Relaxed structures from a DFT study of the intrinsic stacking fault on (111) in a random zinc-blende Cd0.5Hg0.5Te alloy

They can include metastable forms and reference structures, such as a clean host or a free molecule. Learned potentials proposed many of the starting structures, and made any amorphous part.

The alloy (36 Cd, 36 Hg and 72 Te atoms), relaxed in r2SCAN:
144
Lattice="13.9266 -8.0405 0 0 16.0811 0 0 -2.6802 22.7631" pbc="T T T"
Hg 11.61 -6.701 0.473
Hg 4.64 -2.683 0.476
Hg 9.284 -2.678 0.476
Cd 13.923 -2.676 0.471
Cd 2.322 1.342 0.472
Hg 6.959 1.347 0.475
Cd 11.608 1.341 0.473
Hg 4.638 5.362 0.472
Hg 9.281 5.366 0.473
Cd 13.922 5.363 0.472
Cd 2.32 9.376 0.471
Cd 6.962 9.382 0.476
Te 11.608 -6.696 3.316
Te 4.638 -2.679 3.321
Te 9.281 -2.676 3.318
Te 2.331 1.338 3.312
Te 6.964 1.351 3.322
Te 11.606 1.35 3.312
Te 0.004 5.367 3.309
Te 4.643 5.363 3.322
Te 9.281 5.363 3.32
Te 2.311 9.376 3.311
Te 6.962 9.377 3.312
Te 0.007 13.4 3.313
Hg 9.283 -5.357 4.265
Cd 2.317 -1.336 4.264
Hg 6.96 -1.336 4.267
Hg 11.603 -1.337 4.262
Hg 0.004 2.683 4.26
Cd 4.641 2.684 4.263
Cd 9.289 2.682 4.261
Cd 2.321 6.702 4.263
Cd 6.964 6.704 4.264
Hg 11.608 6.706 4.264
Cd -0.001 10.723 4.262
Hg 4.64 10.718 4.263
Te 9.282 -5.36 7.11
Te 2.331 -1.346 7.102
Te 6.959 -1.34 7.112
Te 11.602 -1.346 7.107
Te 0 2.685 7.108
Te 4.645 2.678 7.105
Te 9.283 2.686 7.101
Te 2.327 6.694 7.101
Te 6.96 6.694 7.104
Te 11.611 6.704 7.108
Te 0.007 10.722 7.1
Te 4.637 10.713 7.11
Hg 13.924 -0.002 8.048
Cd 2.324 4.018 8.047
Hg 6.958 -4.022 8.061
Cd 11.603 -4.025 8.051
Hg 0.008 0.001 8.054
Cd 4.64 0.003 8.056
Hg 9.283 0.004 8.053
Cd 6.963 4.019 8.054
Hg 11.611 4.022 8.051
Cd 4.643 8.035 8.05
Hg 9.286 8.04 8.058
Cd 2.322 12.06 8.054
Te 6.96 -4.018 10.906
Te 11.601 -4.023 10.892
Te 0.01 -0.004 10.901
Te 4.644 0 10.895
Te 9.285 0.008 10.9
Te 13.922 0.002 10.893
Te 2.319 4.01 10.887
Te 6.972 4.015 10.892
Te 11.609 4.021 10.901
Te 4.639 8.039 10.89
Te 9.284 8.035 10.902
Te 2.323 12.07 10.892
Hg 11.607 -6.702 11.848
Hg 13.923 -2.683 11.839
Cd 6.961 1.341 11.847
Cd 11.606 1.343 11.846
Hg 4.641 5.357 11.838
Cd 9.286 5.356 11.844
Hg 2.319 9.38 11.844
Hg 6.96 9.377 11.848
Cd 0 13.397 11.847
Cd 4.642 -2.678 11.851
Hg 9.284 -2.678 11.851
Cd 2.326 1.34 11.851
Te 11.611 -6.701 14.701
Te 4.639 -2.677 14.696
Te 9.29 -2.68 14.704
Te 2.323 1.342 14.696
Te 6.964 1.329 14.693
Te 11.606 1.334 14.693
Te 0.009 5.366 14.694
Te 4.641 5.359 14.692
Te 9.283 5.361 14.693
Te 2.319 9.383 14.699
Te 6.963 9.38 14.7
Te 0.003 13.403 14.694
Cd 0.005 -0.002 15.646
Cd 4.64 0 15.647
Cd 9.288 -0.001 15.649
Cd 2.323 4.02 15.644
Hg 6.963 4.016 15.647
Cd 0.001 8.044 15.644
Cd 2.322 12.061 15.644
Hg 6.966 -4.021 15.656
Hg 11.615 -4.02 15.654
Hg 11.603 4.018 15.653
Hg 4.643 8.039 15.652
Hg 9.285 8.043 15.653
Te 13.923 -8.04 18.492
Te 6.964 -4.023 18.505
Te 11.61 -4.024 18.507
Te 4.643 0.001 18.493
Te 9.277 0 18.495
Te 13.922 -0.006 18.491
Te 2.32 4.027 18.491
Te 6.963 4.019 18.503
Te 11.602 4.02 18.501
Te 4.647 8.037 18.505
Te 9.284 8.04 18.507
Te 2.321 12.054 18.492
Cd 11.605 -6.705 19.445
Hg 4.639 -2.683 19.45
Hg 2.32 1.341 19.446
Cd 6.96 1.34 19.441
Hg 11.602 1.337 19.45
Cd 0.001 5.361 19.447
Cd 4.64 5.355 19.445
Cd 9.283 5.36 19.443
Hg 2.318 9.375 19.449
Cd 6.963 9.382 19.449
Hg 0.002 13.397 19.445
Hg 9.286 -2.681 19.455
Te 11.61 -6.697 22.284
Te 4.64 -2.68 22.293
Te 9.286 -2.674 22.297
Te 13.925 -2.68 22.286
Te 2.313 1.338 22.292
Te 6.96 1.345 22.281
Te 11.607 1.339 22.294
Te 4.642 5.369 22.285
Te 9.281 5.367 22.284
Te 2.313 9.376 22.293
Te 6.963 9.377 22.288
Te 0.008 13.397 22.291

The alloy (36 Cd, 36 Hg and 72 Te atoms), relaxed in r2SCAN:
144
Lattice="13.9266 -8.0405 0 0 16.0811 0 2.3211 1.3401 22.7632" pbc="T T T"
Hg 9.285 -2.676 0.475
Cd 13.923 -2.675 0.47
Cd 2.323 1.343 0.472
Hg 6.96 1.346 0.475
Cd 11.608 1.341 0.472
Hg 4.638 5.363 0.472
Hg 9.281 5.367 0.473
Cd 13.922 5.364 0.472
Cd 2.319 9.377 0.471
Cd 6.962 9.384 0.476
Hg 11.611 9.382 0.474
Hg 4.64 13.399 0.475
Te 9.279 -2.679 3.318
Te 13.929 -2.676 3.309
Te 2.33 1.335 3.312
Te 6.963 1.347 3.322
Te 11.604 1.348 3.312
Te 4.641 5.36 3.322
Te 9.28 5.359 3.32
Te 13.932 5.357 3.313
Te 2.309 9.373 3.31
Te 6.961 9.375 3.312
Te 11.607 9.382 3.317
Te 4.636 13.399 3.32
Hg 13.93 -5.36 4.261
Hg 6.959 -1.339 4.267
Hg 11.601 -1.339 4.263
Cd 4.64 2.681 4.264
Cd 9.288 2.679 4.261
Cd 13.924 2.679 4.262
Cd 2.319 6.699 4.263
Cd 6.963 6.701 4.262
Hg 11.606 6.703 4.264
Hg 4.638 10.715 4.262
Hg 9.282 10.721 4.265
Cd 2.315 14.742 4.264
Te 13.929 -5.353 7.109
Te 6.961 -1.338 7.112
Te 11.604 -1.343 7.108
Te 4.647 2.681 7.105
Te 9.284 2.688 7.101
Te 13.935 2.684 7.1
Te 2.328 6.696 7.101
Te 6.962 6.697 7.102
Te 11.613 6.707 7.107
Te 4.638 10.716 7.109
Te 9.285 10.724 7.11
Te 2.333 14.738 7.102
Cd 2.327 4.021 8.049
Hg 11.611 4.025 8.05
Cd 4.645 8.037 8.046
Cd 11.605 -4.022 8.051
Cd 4.642 0.005 8.056
Hg 9.285 0.006 8.055
Hg 13.926 0 8.051
Cd 6.965 4.022 8.053
Hg 9.287 8.042 8.056
Hg 13.936 8.044 8.056
Cd 2.323 12.062 8.053
Hg 6.96 12.06 8.059
Te 11.601 -4.024 10.891
Te 4.645 -0.001 10.896
Te 9.286 0.007 10.903
Te 13.922 0 10.896
Te 2.32 4.01 10.889
Te 6.972 4.014 10.891
Te 11.608 4.019 10.9
Te 4.639 8.036 10.886
Te 9.283 8.033 10.901
Te 13.936 8.036 10.903
Te 2.323 12.07 10.891
Te 6.958 12.06 10.904
Hg 9.283 -2.679 11.849
Hg 13.923 -2.684 11.842
Cd 6.961 1.339 11.849
Cd 11.608 1.34 11.848
Hg 4.641 5.356 11.841
Cd 9.286 5.356 11.847
Cd 13.926 5.357 11.847
Hg 2.319 9.379 11.84
Hg 6.96 9.375 11.845
Hg 11.606 9.376 11.847
Cd 2.326 1.338 11.851
Cd 4.641 13.402 11.851
Te 9.284 -2.683 14.701
Te 13.931 -2.682 14.695
Te 2.325 1.341 14.696
Te 6.959 1.341 14.695
Te 11.61 1.34 14.695
Te 4.644 5.36 14.698
Te 9.285 5.351 14.694
Te 13.924 5.354 14.693
Te 2.33 9.386 14.694
Te 6.962 9.378 14.699
Te 11.603 9.38 14.699
Te 4.639 13.403 14.696
Cd 4.643 -0.002 15.646
Cd 2.325 4.02 15.643
Cd 6.962 4.018 15.644
Cd 11.607 4.017 15.648
Cd 4.642 8.037 15.645
Cd 2.319 12.066 15.644
Hg 11.608 -4.019 15.651
Hg 9.288 -0.002 15.653
Hg 13.936 -0.001 15.651
Hg 9.283 8.036 15.654
Hg 13.924 8.04 15.653
Hg 6.964 12.059 15.656
Te 11.606 -4.019 18.507
Te 4.643 -0.004 18.493
Te 9.286 -0.001 18.502
Te 13.931 -0.003 18.503
Te 2.318 4.022 18.49
Te 6.964 4.023 18.492
Te 11.598 4.021 18.494
Te 4.641 8.048 18.492
Te 9.285 8.041 18.508
Te 13.923 8.041 18.502
Te 2.317 12.056 18.491
Te 6.968 12.059 18.507
Cd 9.286 -2.677 19.448
Cd 13.927 -2.682 19.444
Hg 2.323 1.339 19.445
Hg 6.961 1.339 19.449
Hg 4.641 5.361 19.447
Cd 9.281 5.36 19.442
Hg 13.922 5.358 19.45
Cd 2.321 9.382 19.446
Cd 6.961 9.377 19.446
Cd 11.606 9.383 19.446
Hg 4.638 13.397 19.449
Hg 11.607 1.34 19.453
Te 9.284 -2.682 22.288
Te 13.931 -2.676 22.283
Te 2.329 1.338 22.291
Te 6.962 1.341 22.292
Te 11.607 1.347 22.295
Te 4.635 5.359 22.292
Te 9.281 5.366 22.282
Te 13.928 5.361 22.294
Te 2.319 9.382 22.285
Te 6.963 9.39 22.286
Te 11.603 9.389 22.286
Te 4.634 13.397 22.293

The alloy (36 Cd, 36 Hg and 72 Te atoms), relaxed in r2SCAN:
144
Lattice="13.9266 -8.0405 0 0 16.0811 0 -2.3211 1.3401 22.7629" pbc="T T T"
Hg 11.61 -6.699 0.474
Hg 9.283 -2.676 0.474
Cd 2.323 1.343 0.473
Hg 6.959 1.347 0.475
Cd 11.607 1.341 0.472
Cd -0.004 5.366 0.47
Hg 4.638 5.364 0.472
Hg 9.28 5.367 0.474
Cd 2.318 9.378 0.471
Cd 6.961 9.384 0.476
Cd -0.005 13.404 0.473
Hg 4.639 13.399 0.475
Te 11.61 -6.699 3.317
Te 9.282 -2.679 3.317
Te 2.333 1.335 3.313
Te 6.966 1.347 3.322
Te 11.607 1.347 3.312
Te 0.006 5.364 3.309
Te 4.645 5.36 3.323
Te 9.283 5.36 3.32
Te 2.312 9.373 3.31
Te 6.964 9.375 3.313
Te 0.009 13.397 3.314
Te 4.64 13.399 3.32
Hg 9.285 -5.359 4.264
Cd 2.319 -1.339 4.265
Hg 6.961 -1.339 4.267
Hg 11.604 -1.34 4.261
Hg 0.006 2.681 4.261
Cd 4.643 2.682 4.264
Cd 9.29 2.679 4.261
Cd 2.323 6.699 4.262
Cd 6.966 6.702 4.263
Hg 11.61 6.703 4.264
Cd 0 10.719 4.262
Hg 4.641 10.716 4.263
Te 9.281 -5.357 7.109
Te 2.33 -1.343 7.103
Te 6.957 -1.337 7.112
Te 11.6 -1.344 7.106
Te -0.001 2.687 7.108
Te 4.643 2.681 7.106
Te 9.281 2.688 7.101
Te 2.326 6.696 7.101
Te 6.959 6.698 7.104
Te 11.609 6.707 7.107
Te 0.005 10.723 7.1
Te 4.634 10.716 7.111
Cd 11.602 -4.023 8.05
Cd 2.323 4.021 8.049
Hg 11.608 4.025 8.049
Hg -0.005 8.039 8.048
Cd 4.642 8.037 8.049
Hg 0.006 0.003 8.055
Cd 4.639 0.006 8.058
Hg 9.282 0.006 8.054
Cd 6.962 4.022 8.053
Hg 9.285 8.043 8.058
Cd 2.319 12.062 8.055
Hg 6.957 12.061 8.06
Te 11.603 -4.025 10.89
Te 0.01 -0.005 10.902
Te 4.645 0 10.898
Te 9.287 0.006 10.901
Te 2.319 4.01 10.889
Te 6.974 4.014 10.89
Te 11.609 4.02 10.899
Te -0.005 8.039 10.893
Te 4.641 8.036 10.89
Te 9.286 8.034 10.902
Te 2.323 12.068 10.893
Te 6.96 12.06 10.905
Cd 4.641 -2.679 11.847
Hg 9.285 -2.679 11.849
Cd 6.963 1.338 11.848
Cd 11.607 1.341 11.844
Hg -0.003 5.356 11.842
Hg 4.642 5.355 11.841
Cd 9.287 5.356 11.848
Hg 2.32 9.378 11.841
Hg 6.96 9.375 11.847
Hg 11.608 9.376 11.85
Cd 0.001 13.396 11.848
Cd 2.327 1.338 11.85
Te 11.609 -6.7 14.704
Te 4.643 -2.682 14.694
Te 9.29 -2.684 14.701
Te 2.317 1.343 14.695
Te 6.969 1.34 14.694
Te 11.616 1.345 14.691
Te 0.002 5.362 14.699
Te 4.645 5.351 14.696
Te 9.285 5.355 14.694
Te 2.322 9.377 14.694
Te 6.963 9.378 14.7
Te -0.004 13.402 14.694
Cd 11.613 -4.021 15.646
Cd 2.321 4.021 15.643
Cd 6.968 4.017 15.646
Cd 11.605 4.023 15.646
Cd 0.002 8.04 15.646
Hg 4.643 8.034 15.65
Cd 0.003 16.078 15.646
Hg 6.965 -4.022 15.653
Hg 4.645 -0.001 15.651
Hg 9.292 -0.002 15.653
Hg 9.283 8.04 15.657
Hg 2.321 12.059 15.65
Te 6.962 -4.019 18.507
Te 11.602 -4.018 18.494
Te 4.642 -0.001 18.5
Te 9.288 -0.002 18.503
Te 2.321 4.023 18.492
Te 6.955 4.022 18.492
Te 11.6 4.016 18.492
Te -0.001 8.048 18.492
Te 4.641 8.042 18.507
Te 9.279 8.041 18.506
Te 2.325 12.059 18.503
Te 0 16.077 18.493
Hg 11.607 -6.702 19.448
Cd 4.64 -2.676 19.445
Cd 9.283 -2.682 19.444
Hg 2.319 1.339 19.448
Cd 11.605 1.342 19.445
Hg 0 5.362 19.448
Cd 4.638 5.361 19.442
Cd 2.318 9.378 19.445
Cd 6.961 9.383 19.446
Hg -0.004 13.397 19.448
Hg 6.963 1.341 19.451
Hg 9.279 5.358 19.451
Te 11.613 -6.702 22.293
Te 9.288 -2.676 22.283
Te 2.318 1.341 22.291
Te 6.964 1.347 22.294
Te 11.602 1.342 22.285
Te -0.008 5.36 22.293
Te 4.638 5.367 22.282
Te 9.285 5.36 22.295
Te 2.319 9.391 22.286
Te 6.959 9.389 22.287
Te -0.009 13.397 22.293
Te 4.64 13.399 22.285

The alloy (36 Cd, 36 Hg and 72 Te atoms), relaxed in r2SCAN:
144
Lattice="13.9266 -8.0405 0 0 16.0811 0 2.3211 1.3401 22.7634" pbc="T T T"
Hg 9.284 -2.676 0.478
Cd 13.923 -2.675 0.469
Cd 2.323 1.342 0.471
Hg 6.959 1.346 0.478
Cd 11.606 1.341 0.471
Hg 4.638 5.362 0.478
Hg 9.281 5.367 0.478
Cd 13.922 5.364 0.47
Cd 2.32 9.377 0.47
Cd 6.963 9.384 0.474
Hg 11.611 9.381 0.476
Hg 4.641 13.399 0.48
Te 9.281 -2.677 3.319
Te 13.931 -2.675 3.309
Te 2.332 1.336 3.312
Te 6.965 1.348 3.323
Te 11.606 1.349 3.31
Te 4.643 5.361 3.326
Te 9.282 5.361 3.323
Te 13.934 5.358 3.311
Te 2.311 9.374 3.31
Te 6.963 9.376 3.311
Te 11.609 9.384 3.318
Te 4.638 13.4 3.323
Hg 13.932 -5.359 4.261
Hg 6.96 -1.338 4.268
Hg 11.603 -1.338 4.262
Cd 4.641 2.682 4.265
Cd 9.29 2.68 4.262
Cd 13.925 2.68 4.261
Cd 2.32 6.701 4.264
Cd 6.965 6.704 4.264
Hg 11.609 6.704 4.264
Hg 4.639 10.715 4.263
Hg 9.283 10.722 4.264
Cd 2.316 14.743 4.265
Te 13.925 -5.355 7.109
Te 6.957 -1.339 7.113
Te 11.599 -1.345 7.106
Te 4.643 2.679 7.107
Te 9.281 2.686 7.102
Te 13.932 2.681 7.1
Te 2.325 6.694 7.102
Te 6.959 6.696 7.104
Te 11.609 6.705 7.108
Te 4.634 10.714 7.11
Te 9.281 10.722 7.109
Te 2.33 14.736 7.103
Cd 11.601 -4.024 8.05
Hg 13.921 -0.002 8.049
Cd 2.323 4.019 8.049
Cd 4.642 8.036 8.05
Cd 4.639 0.003 8.058
Hg 9.282 0.004 8.055
Cd 6.962 4.021 8.055
Hg 11.609 4.023 8.051
Hg 9.285 8.041 8.058
Hg 13.933 8.042 8.056
Cd 2.319 12.06 8.054
Hg 6.957 12.058 8.059
Te 11.601 -4.024 10.89
Te 4.647 0 10.898
Te 9.287 0.008 10.902
Te 13.921 -0.002 10.894
Te 2.321 4.011 10.889
Te 6.973 4.017 10.893
Te 11.61 4.02 10.901
Te 4.641 8.038 10.89
Te 9.286 8.037 10.902
Te 13.938 8.037 10.903
Te 2.325 12.068 10.893
Te 6.962 12.061 10.904
Hg 9.285 -2.677 11.847
Hg 13.923 -2.685 11.838
Cd 2.328 1.339 11.848
Cd 6.963 1.341 11.845
Cd 11.608 1.341 11.844
Hg 4.641 5.357 11.839
Cd 9.289 5.359 11.842
Cd 13.928 5.357 11.843
Hg 2.319 9.377 11.838
Hg 6.961 9.376 11.846
Hg 11.609 9.378 11.846
Cd 4.643 13.401 11.845
Te 9.286 -2.679 14.69
Te 13.933 -2.686 14.685
Te 2.322 1.338 14.687
Te 6.965 1.348 14.684
Te 11.606 1.345 14.685
Te 4.636 5.356 14.686
Te 9.287 5.353 14.682
Te 13.934 5.356 14.683
Te 2.313 9.376 14.684
Te 6.964 9.379 14.689
Te 11.61 9.382 14.691
Te 4.639 13.401 14.684
Cd 13.932 -5.362 15.639
Hg 6.962 -1.339 15.639
Hg 11.61 -1.341 15.639
Cd 4.642 2.677 15.634
Cd 9.286 2.675 15.641
Cd 13.924 2.681 15.636
Cd 2.323 6.701 15.633
Hg 6.963 6.697 15.634
Hg 11.607 6.699 15.639
Hg 4.64 10.716 15.634
Hg 9.284 10.72 15.639
Cd 2.321 14.741 15.636
Te 13.922 -5.358 18.484
Te 6.963 -1.342 18.491
Te 11.605 -1.344 18.493
Te 4.643 2.683 18.481
Te 9.288 2.683 18.485
Te 13.933 2.68 18.481
Te 2.314 6.704 18.48
Te 6.967 6.703 18.49
Te 11.601 6.704 18.493
Te 4.642 10.712 18.489
Te 9.284 10.721 18.496
Te 2.322 14.74 18.482
Cd 9.282 -2.678 19.44
Cd 13.928 -2.682 19.437
Hg 2.323 1.339 19.439
Hg 6.966 1.341 19.44
Hg 11.611 1.34 19.444
Hg 4.641 5.363 19.44
Cd 9.283 5.357 19.435
Hg 13.925 5.362 19.442
Cd 2.321 9.379 19.44
Cd 6.963 9.38 19.44
Cd 11.608 9.382 19.438
Hg 4.641 13.397 19.441
Te 9.284 -2.681 22.287
Te 13.93 -2.677 22.283
Te 2.328 1.339 22.29
Te 6.962 1.34 22.292
Te 11.605 1.347 22.294
Te 4.636 5.36 22.293
Te 9.281 5.366 22.284
Te 13.926 5.361 22.294
Te 2.319 9.383 22.285
Te 6.963 9.388 22.287
Te 11.604 9.388 22.286
Te 4.635 13.398 22.294

The alloy (36 Cd, 36 Hg and 72 Te atoms), relaxed in r2SCAN:
144
Lattice="13.9266 -8.0405 0 0 16.0811 0 -2.3211 1.3401 22.7634" pbc="T T T"
Hg 11.611 -6.701 0.479
Hg 9.283 -2.676 0.477
Cd 2.324 1.342 0.472
Hg 6.959 1.345 0.477
Cd 11.606 1.341 0.471
Cd -0.003 5.364 0.47
Hg 4.64 5.363 0.477
Hg 9.281 5.366 0.478
Cd 2.32 9.376 0.469
Cd 6.963 9.383 0.473
Cd -0.005 13.403 0.472
Hg 4.641 13.398 0.478
Te 11.608 -6.698 3.32
Te 9.28 -2.678 3.318
Te 2.331 1.336 3.312
Te 6.964 1.348 3.322
Te 11.605 1.348 3.31
Te 0.004 5.365 3.309
Te 4.643 5.361 3.326
Te 9.282 5.361 3.323
Te 2.31 9.374 3.309
Te 6.962 9.376 3.311
Te 0.006 13.398 3.313
Te 4.637 13.4 3.321
Hg 9.282 -5.359 4.265
Cd 2.316 -1.338 4.265
Hg 6.96 -1.339 4.267
Hg 11.603 -1.338 4.262
Hg 0.006 2.682 4.262
Cd 4.641 2.682 4.265
Cd 9.289 2.68 4.262
Cd 2.32 6.701 4.264
Cd 6.964 6.704 4.264
Hg 11.609 6.703 4.266
Cd -0.002 10.72 4.261
Hg 4.639 10.715 4.262
Te 9.284 -5.359 7.109
Te 2.333 -1.346 7.103
Te 6.96 -1.34 7.112
Te 11.603 -1.345 7.107
Te 0.002 2.686 7.11
Te 4.646 2.679 7.107
Te 9.284 2.686 7.101
Te 2.328 6.694 7.102
Te 6.962 6.696 7.105
Te 11.612 6.705 7.109
Te 0.008 10.721 7.1
Te 4.638 10.713 7.109
Hg -0.002 8.038 8.05
Cd 4.645 8.036 8.05
Cd 11.604 -4.024 8.051
Hg 0.009 0.001 8.057
Cd 4.642 0.003 8.057
Hg 9.284 0.004 8.053
Cd 2.326 4.019 8.05
Cd 6.965 4.021 8.054
Hg 11.612 4.023 8.05
Hg 9.287 8.042 8.059
Cd 2.322 12.059 8.054
Hg 6.959 12.059 8.059
Te 11.598 -4.023 10.891
Te 0.007 -0.004 10.904
Te 4.643 0 10.897
Te 9.283 0.009 10.9
Te 2.316 4.011 10.89
Te 6.97 4.017 10.893
Te 11.606 4.022 10.901
Te -0.009 8.04 10.894
Te 4.637 8.038 10.89
Te 9.282 8.038 10.903
Te 2.321 12.067 10.892
Te 6.957 12.061 10.904
Cd 4.64 -2.68 11.844
Hg 9.281 -2.676 11.846
Cd 2.325 1.339 11.848
Cd 6.959 1.341 11.844
Cd 11.604 1.342 11.841
Hg -0.007 5.356 11.84
Hg 4.637 5.357 11.839
Cd 9.284 5.36 11.843
Hg 2.316 9.377 11.839
Hg 6.956 9.377 11.847
Hg 11.606 9.378 11.848
Cd -0.001 13.397 11.842
Te 11.61 -6.699 14.693
Te 4.638 -2.679 14.683
Te 9.285 -2.678 14.688
Te 2.323 1.338 14.688
Te 6.964 1.349 14.684
Te 11.606 1.347 14.681
Te 0.005 5.357 14.688
Te 4.636 5.355 14.685
Te 9.285 5.355 14.683
Te 2.315 9.377 14.686
Te 6.963 9.38 14.691
Te 0.009 13.395 14.682
Hg 9.285 -5.36 15.639
Cd 2.32 -1.339 15.639
Hg 6.962 -1.338 15.637
Hg 11.609 -1.34 15.636
Cd 0.005 2.68 15.635
Cd 4.643 2.676 15.637
Cd 9.285 2.678 15.637
Cd 2.321 6.701 15.635
Hg 6.963 6.697 15.636
Hg 11.608 6.699 15.636
Cd -0.001 10.721 15.636
Hg 4.64 10.718 15.637
Te 9.282 -5.359 18.494
Te 2.323 -1.342 18.485
Te 6.964 -1.345 18.49
Te 11.6 -1.335 18.49
Te 0.001 2.682 18.483
Te 4.647 2.684 18.483
Te 9.293 2.678 18.481
Te 2.326 6.702 18.483
Te 6.96 6.703 18.492
Te 11.608 6.698 18.487
Te 0.003 10.711 18.482
Te 4.643 10.721 18.494
Hg 11.607 -6.702 19.44
Cd 4.641 -2.677 19.439
Cd 9.285 -2.682 19.438
Hg 2.324 1.341 19.441
Hg 6.968 1.34 19.443
Cd 11.61 1.344 19.44
Hg -0.003 5.363 19.441
Cd 4.641 5.358 19.436
Hg 9.284 5.361 19.441
Cd 2.323 9.377 19.439
Cd 6.964 9.38 19.438
Hg 0.002 13.397 19.441
Te 11.613 -6.702 22.293
Te 9.287 -2.677 22.285
Te 2.32 1.339 22.291
Te 6.963 1.346 22.292
Te 11.603 1.341 22.285
Te -0.005 5.36 22.294
Te 4.639 5.366 22.283
Te 9.284 5.361 22.294
Te 2.322 9.388 22.285
Te 6.962 9.387 22.286
Te -0.007 13.397 22.292
Te 4.642 13.399 22.285

The alloy (36 Cd, 36 Hg and 72 Te atoms), relaxed in r2SCAN:
144
Lattice="13.9266 -8.0405 0 0 16.0811 0 0 -2.6802 22.7635" pbc="T T T"
Hg 11.61 -6.702 0.477
Hg 4.64 -2.684 0.48
Hg 9.283 -2.678 0.479
Cd 13.922 -2.677 0.469
Cd 2.323 1.341 0.472
Hg 6.959 1.344 0.481
Cd 11.606 1.341 0.472
Hg 4.639 5.361 0.476
Hg 9.28 5.366 0.477
Cd 13.922 5.362 0.471
Cd 2.32 9.376 0.469
Cd 6.963 9.382 0.473
Te 11.608 -6.699 3.318
Te 4.638 -2.683 3.323
Te 9.28 -2.678 3.32
Te 2.331 1.335 3.312
Te 6.964 1.347 3.325
Te 11.606 1.348 3.311
Te 0.003 5.365 3.308
Te 4.642 5.36 3.324
Te 9.282 5.36 3.322
Te 2.311 9.373 3.309
Te 6.962 9.374 3.31
Te 0.007 13.397 3.312
Hg 9.282 -5.36 4.265
Cd 2.316 -1.339 4.265
Hg 6.96 -1.34 4.269
Hg 11.603 -1.338 4.262
Hg 0.005 2.682 4.261
Cd 4.64 2.681 4.265
Cd 9.29 2.679 4.262
Cd 2.32 6.7 4.263
Cd 6.964 6.703 4.263
Hg 11.609 6.703 4.264
Cd -0.001 10.72 4.262
Hg 4.639 10.714 4.263
Te 9.282 -5.356 7.109
Te 2.331 -1.343 7.103
Te 6.959 -1.337 7.114
Te 11.601 -1.342 7.107
Te 0 2.689 7.108
Te 4.645 2.681 7.106
Te 9.283 2.689 7.102
Te 2.326 6.697 7.101
Te 6.96 6.699 7.104
Te 11.611 6.708 7.108
Te 0.007 10.725 7.1
Te 4.636 10.716 7.11
Cd 11.602 -4.022 8.05
Hg 13.923 0.001 8.05
Cd 2.324 4.021 8.048
Cd 4.643 8.038 8.05
Hg 6.958 -4.02 8.061
Hg 0.008 0.004 8.056
Cd 4.64 0.006 8.058
Hg 9.283 0.007 8.055
Cd 6.964 4.023 8.053
Hg 11.611 4.026 8.051
Hg 9.286 8.043 8.058
Cd 2.321 12.062 8.055
Te 6.96 -4.024 10.905
Te 11.599 -4.026 10.89
Te 0.01 -0.007 10.903
Te 4.645 -0.003 10.898
Te 9.285 0.005 10.902
Te 13.92 -0.004 10.895
Te 2.319 4.008 10.888
Te 6.972 4.015 10.891
Te 11.608 4.018 10.901
Te 4.639 8.035 10.89
Te 9.284 8.034 10.901
Te 2.324 12.065 10.894
Hg 11.608 -6.706 11.845
Cd 4.642 -2.682 11.847
Hg 9.283 -2.679 11.849
Hg 13.921 -2.688 11.836
Cd 2.327 1.337 11.847
Cd 6.961 1.34 11.843
Cd 11.606 1.339 11.844
Hg 4.64 5.354 11.837
Cd 9.287 5.357 11.842
Hg 2.318 9.375 11.841
Hg 6.959 9.373 11.847
Cd 0 13.395 11.843
Te 11.611 -6.698 14.689
Te 4.64 -2.678 14.685
Te 9.286 -2.678 14.692
Te 2.323 1.34 14.687
Te 11.606 1.348 14.684
Te 6.964 1.352 14.682
Te 0.007 5.356 14.683
Te 4.637 5.356 14.684
Te 9.287 5.355 14.682
Te 2.315 9.378 14.688
Te 6.964 9.38 14.69
Te 0.008 13.398 14.684
Hg 9.285 -5.359 15.639
Cd 2.322 -1.338 15.636
Hg 6.964 -1.336 15.64
Hg 11.61 -1.339 15.636
Cd 0.005 2.68 15.636
Cd 4.642 2.679 15.637
Cd 9.287 2.678 15.642
Cd 2.323 6.702 15.631
Hg 6.963 6.698 15.635
Hg 11.607 6.7 15.639
Cd -0.001 10.722 15.635
Hg 4.641 10.719 15.638
Te 9.284 -5.364 18.494
Te 13.919 -5.355 18.482
Te 2.322 -1.336 18.482
Te 6.966 -1.336 18.491
Te 11.609 -1.34 18.489
Te 4.647 2.684 18.484
Te 9.281 2.683 18.486
Te 2.322 6.691 18.479
Te 6.963 6.702 18.492
Te 11.602 6.703 18.492
Te 0.003 10.72 18.482
Te 4.643 10.72 18.492
Cd 11.607 -6.7 19.438
Hg 4.643 -2.679 19.442
Hg 9.285 -2.681 19.446
Hg 2.319 1.344 19.441
Cd 6.964 1.342 19.436
Hg 11.608 1.341 19.442
Cd 0.002 5.361 19.439
Cd 4.643 5.36 19.438
Cd 9.285 5.359 19.436
Hg 2.322 9.374 19.44
Cd 6.962 9.383 19.44
Hg 0.002 13.401 19.439
Te 11.608 -6.699 22.284
Te 4.641 -2.682 22.294
Te 9.284 -2.675 22.297
Te 13.924 -2.679 22.284
Te 2.314 1.339 22.292
Te 6.96 1.343 22.284
Te 11.604 1.34 22.294
Te 4.642 5.367 22.284
Te 9.282 5.366 22.284
Te 2.314 9.375 22.292
Te 6.962 9.378 22.287
Te 0.007 13.398 22.291
